Relaxed crystal structures

TlLaTiO4 (P4/nmm), relaxed in r2SCAN+rVV10:
{"group": "P4/nmm", "origin": 2, "cell": {"a": 3.767, "c": 14.673}, "sites": [["Tl", "2c", 0.25, 0.25, 0.0896], ["La", "2c", 0.25, 0.25, 0.4023], ["Ti", "2c", 0.25, 0.25, 0.7432], ["O", "2c", 0.25, 0.25, 0.5639], ["O", "2c", 0.25, 0.25, 0.863], ["O", "4f", 0.75, 0.25, 0.288]]}

Tl16La16PdTi15O64 (P4mm), relaxed in r2SCAN+U+rVV10:
{"group": "P4mm", "cell": {"a": 10.706, "c": 14.545}, "sites": [["Pd", "1a", 0, 0, 0.7198], ["Ti", "1b", 0.5, 0.5, 0.7477], ["Ti", "2c", 0.5, 0, 0.7468], ["Ti", "4d", 0.252, 0.252, 0.7451], ["Ti", "4e", 0.2495, 0, 0.2567], ["Ti", "4f", 0.2498, 0.5, 0.2561], ["Tl", "1a", 0, 0, 0.0885], ["Tl", "1b", 0.5, 0.5, 0.0886], ["Tl", "2c", 0.5, 0, 0.0864], ["Tl", "4d", 0.2489, 0.2489, 0.0875], ["Tl", "4e", 0.2358, 0, 0.9048], ["Tl", "4f", 0.2462, 0.5, 0.9139], ["La", "1a", 0, 0, 0.4028], ["La", "1b", 0.5, 0.5, 0.4011], ["La", "2c", 0.5, 0, 0.4012], ["La", "4d", 0.2506, 0.2506, 0.4023], ["La", "4e", 0.2558, 0, 0.5995], ["La", "4f", 0.2516, 0.5, 0.5986], ["O", "1a", 0, 0, 0.5736], ["O", "1b", 0.5, 0.5, 0.5637], ["O", "2c", 0.5, 0, 0.564], ["O", "4d", 0.2529, 0.2529, 0.5649], ["O", "4e", 0.2481, 0, 0.4374], ["O", "4f", 0.2499, 0.5, 0.4353], ["O", "1a", 0, 0, 0.8545], ["O", "1b", 0.5, 0.5, 0.8681], ["O", "2c", 0.5, 0, 0.8671], ["O", "4d", 0.2516, 0.2516, 0.8658], ["O", "4e", 0.2473, 0, 0.1358], ["O", "4f", 0.2491, 0.5, 0.1352], ["O", "4d", 0.129, 0.129, 0.7109], ["O", "4d", 0.3759, 0.3759, 0.7141], ["O", "8g", 0.3762, 0.1256, 0.7139], ["O", "4d", 0.1243, 0.1243, 0.2892], ["O", "4d", 0.3749, 0.3749, 0.2869], ["O", "8g", 0.3746, 0.1248, 0.2877]]}

Tl16SrLa15Ti15VO64 (P4mm), relaxed in r2SCAN+U+rVV10:
{"group": "P4mm", "cell": {"a": 10.67, "c": 14.59}, "sites": [["V", "1a", 0, 0, 0.7414], ["Ti", "1b", 0.5, 0.5, 0.7401], ["Ti", "2c", 0.5, 0, 0.7421], ["Ti", "4d", 0.2499, 0.2499, 0.7435], ["Ti", "4e", 0.25, 0, 0.2557], ["Ti", "4f", 0.2517, 0.5, 0.2559], ["Tl", "1a", 0, 0, 0.0849], ["Tl", "1b", 0.5, 0.5, 0.0897], ["Tl", "2c", 0.5, 0, 0.0932], ["Tl", "4d", 0.2507, 0.2507, 0.0898], ["Tl", "4e", 0.2599, 0, 0.9119], ["Tl", "4f", 0.2547, 0.5, 0.9109], ["La", "1a", 0, 0, 0.4008], ["Sr", "1b", 0.5, 0.5, 0.403], ["La", "2c", 0.5, 0, 0.4018], ["La", "4d", 0.2514, 0.2514, 0.401], ["La", "4e", 0.2499, 0, 0.5962], ["La", "4f", 0.2501, 0.5, 0.5972], ["O", "1a", 0, 0, 0.5633], ["O", "1b", 0.5, 0.5, 0.5754], ["O", "2c", 0.5, 0, 0.5672], ["O", "4d", 0.2486, 0.2486, 0.5657], ["O", "4e", 0.2511, 0, 0.4356], ["O", "4f", 0.2421, 0.5, 0.4369], ["O", "1a", 0, 0, 0.854], ["O", "1b", 0.5, 0.5, 0.8623], ["O", "2c", 0.5, 0, 0.8637], ["O", "4d", 0.2485, 0.2485, 0.8642], ["O", "4e", 0.2476, 0, 0.1347], ["O", "4f", 0.251, 0.5, 0.1347], ["O", "4d", 0.1204, 0.1204, 0.7131], ["O", "4d", 0.3736, 0.3736, 0.7148], ["O", "8g", 0.3736, 0.1244, 0.7127], ["O", "4d", 0.1251, 0.1251, 0.2883], ["O", "4d", 0.3738, 0.3738, 0.2864], ["O", "8g", 0.3749, 0.1247, 0.286]]}

Tl16La16RhTi14VO64 (P4mm), relaxed in r2SCAN+U+rVV10:
{"group": "P4mm", "cell": {"a": 10.699, "c": 14.551}, "sites": [["Rh", "1a", 0, 0, 0.7196], ["V", "1b", 0.5, 0.5, 0.744], ["Ti", "2c", 0.5, 0, 0.7447], ["Ti", "4d", 0.2511, 0.2511, 0.7444], ["Ti", "4e", 0.2494, 0, 0.2566], ["Ti", "4f", 0.2497, 0.5, 0.2562], ["Tl", "1a", 0, 0, 0.0895], ["Tl", "1b", 0.5, 0.5, 0.0863], ["Tl", "2c", 0.5, 0, 0.088], ["Tl", "4d", 0.249, 0.249, 0.0865], ["Tl", "4e", 0.2304, 0, 0.9036], ["Tl", "4f", 0.2368, 0.5, 0.9122], ["La", "1a", 0, 0, 0.4039], ["La", "1b", 0.5, 0.5, 0.4003], ["La", "2c", 0.5, 0, 0.402], ["La", "4d", 0.2503, 0.2503, 0.4024], ["La", "4e", 0.2534, 0, 0.601], ["La", "4f", 0.2517, 0.5, 0.5973], ["O", "1a", 0, 0, 0.5721], ["O", "1b", 0.5, 0.5, 0.5618], ["O", "2c", 0.5, 0, 0.5649], ["O", "4d", 0.255, 0.255, 0.5654], ["O", "4e", 0.2484, 0, 0.4387], ["O", "4f", 0.2491, 0.5, 0.4347], ["O", "1a", 0, 0, 0.8569], ["O", "1b", 0.5, 0.5, 0.8567], ["O", "2c", 0.5, 0, 0.8655], ["O", "4d", 0.2532, 0.2532, 0.8653], ["O", "4e", 0.2477, 0, 0.1359], ["O", "4f", 0.2498, 0.5, 0.1353], ["O", "4d", 0.131, 0.131, 0.7135], ["O", "4d", 0.3804, 0.3804, 0.714], ["O", "8g", 0.3773, 0.1269, 0.7132], ["O", "4d", 0.1244, 0.1244, 0.2895], ["O", "4d", 0.3748, 0.3748, 0.2871], ["O", "8g", 0.3745, 0.1247, 0.2878]]}
